Relaxed structures: K2HgGeSe4

In K2HgGeSe4, every Ge atom was replaced by Si or Ti. Each began in the structure of K2HgGeSe4, and the atoms and the lattice relaxed within its symmetry.

K2HgGeSe4 (I-42m), relaxed in HSE06 (VASP):
{"group": "I-42m", "cell": {"a": 8.121, "c": 6.932}, "sites": [["Ge", "2b", 0, 0, 0.5], ["Hg", "2a", 0, 0, 0], ["K", "4c", 0, 0.5, 0], ["Se", "8i", 0.1617, 0.1617, 0.7141]]}

K2HgGeSe4 (I-42m), relaxed in PBEsol (VASP):
{"group": "I-42m", "cell": {"a": 7.944, "c": 6.859}, "sites": [["Ge", "2b", 0, 0, 0.5], ["Hg", "2a", 0, 0, 0], ["K", "4c", 0, 0.5, 0], ["Se", "8i", 0.167, 0.167, 0.7163]]}

K2HgGeSe4 (I-42m), relaxed in LDA (GPAW):
{"group": "I-42m", "cell": {"a": 7.758, "c": 6.746}, "sites": [["Ge", "2b", 0, 0, 0.5], ["Hg", "2a", 0, 0, 0], ["K", "4c", 0, 0.5, 0], ["Se", "8i", 0.1706, 0.1706, 0.7176]]}

K2HgGeSe4 (I-42m), relaxed in TPSS (VASP):
{"group": "I-42m", "cell": {"a": 8.057, "c": 6.96}, "sites": [["Ge", "2b", 0, 0, 0.5], ["Hg", "2a", 0, 0, 0], ["K", "4c", 0, 0.5, 0], ["Se", "8i", 0.1655, 0.1655, 0.7139]]}

K2HgSiSe4 (I-42m), relaxed in PBEsol (VASP):
{"group": "I-42m", "cell": {"a": 7.932, "c": 6.797}, "sites": [["Hg", "2a", 0, 0, 0], ["K", "4c", 0, 0.5, 0], ["Se", "8i", 0.163, 0.163, 0.708], ["Si", "2b", 0, 0, 0.5]]}

K2HgSiSe4 (I-42m), relaxed in LDA (GPAW):
{"group": "I-42m", "cell": {"a": 7.746, "c": 6.691}, "sites": [["Hg", "2a", 0, 0, 0], ["K", "4c", 0, 0.5, 0], ["Se", "8i", 0.1664, 0.1664, 0.7094], ["Si", "2b", 0, 0, 0.5]]}

K2HgSiSe4 (I-42m), relaxed in TPSS (VASP):
{"group": "I-42m", "cell": {"a": 8.108, "c": 6.926}, "sites": [["Hg", "2a", 0, 0, 0], ["K", "4c", 0, 0.5, 0], ["Se", "8i", 0.1597, 0.1597, 0.7048], ["Si", "2b", 0, 0, 0.5]]}

K2HgTiSe4 (I-42m), relaxed in PBEsol (VASP):
{"group": "I-42m", "cell": {"a": 8.074, "c": 6.516}, "sites": [["Hg", "2a", 0, 0, 0], ["K", "4c", 0, 0.5, 0], ["Se", "8i", 0.1712, 0.1712, 0.7176], ["Ti", "2b", 0, 0, 0.5]]}

K2HgTiSe4 (I-42m), relaxed in r2SCAN (VASP):
{"group": "I-42m", "cell": {"a": 8.18, "c": 6.639}, "sites": [["Hg", "2a", 0, 0, 0], ["K", "4c", 0, 0.5, 0], ["Se", "8i", 0.1685, 0.1685, 0.7168], ["Ti", "2b", 0, 0, 0.5]]}

K2HgTiSe4 (I-42m), relaxed in LDA (GPAW):
{"group": "I-42m", "cell": {"a": 7.896, "c": 6.403}, "sites": [["Hg", "2a", 0, 0, 0], ["K", "4c", 0, 0.5, 0], ["Se", "8i", 0.1742, 0.1742, 0.7183], ["Ti", "2b", 0, 0, 0.5]]}

K2HgTiSe4 (I-42m), relaxed in TPSS (VASP):
{"group": "I-42m", "cell": {"a": 8.217, "c": 6.674}, "sites": [["Hg", "2a", 0, 0, 0], ["K", "4c", 0, 0.5, 0], ["Se", "8i", 0.1691, 0.1691, 0.716], ["Ti", "2b", 0, 0, 0.5]]}

K2HgSiSe4 (I-42m), held on the lattice of K2HgGeSe4, relaxed in HSE06 (VASP):
{"group": "I-42m", "cell": {"a": 8.12, "c": 6.93}, "sites": [["Hg", "2a", 0, 0, 0], ["K", "4c", 0, 0.5, 0], ["Se", "8i", 0.157, 0.157, 0.7056], ["Si", "2b", 0, 0, 0.5]]}

K2HgSiSe4 (I-42m), held on the lattice of K2HgGeSe4, relaxed in PBEsol (VASP):
{"group": "I-42m", "cell": {"a": 7.945, "c": 6.859}, "sites": [["Hg", "2a", 0, 0, 0], ["K", "4c", 0, 0.5, 0], ["Se", "8i", 0.1621, 0.1621, 0.7078], ["Si", "2b", 0, 0, 0.5]]}

K2HgSiSe4 (I-42m), held on the lattice of K2HgGeSe4, relaxed in r2SCAN (VASP):
{"group": "I-42m", "cell": {"a": 8.047, "c": 6.932}, "sites": [["Hg", "2a", 0, 0, 0], ["K", "4c", 0, 0.5, 0], ["Se", "8i", 0.1595, 0.1595, 0.7053], ["Si", "2b", 0, 0, 0.5]]}

K2HgSiSe4 (I-42m), held on the lattice of K2HgGeSe4, relaxed in LDA (GPAW):
{"group": "I-42m", "cell": {"a": 7.758, "c": 6.747}, "sites": [["Hg", "2a", 0, 0, 0], ["K", "4c", 0, 0.5, 0], ["Se", "8i", 0.1656, 0.1656, 0.7093], ["Si", "2b", 0, 0, 0.5]]}

K2HgSiSe4 (I-42m), held on the lattice of K2HgGeSe4, relaxed in TPSS (VASP):
{"group": "I-42m", "cell": {"a": 8.057, "c": 6.96}, "sites": [["Hg", "2a", 0, 0, 0], ["K", "4c", 0, 0.5, 0], ["Se", "8i", 0.1603, 0.1603, 0.7049], ["Si", "2b", 0, 0, 0.5]]}
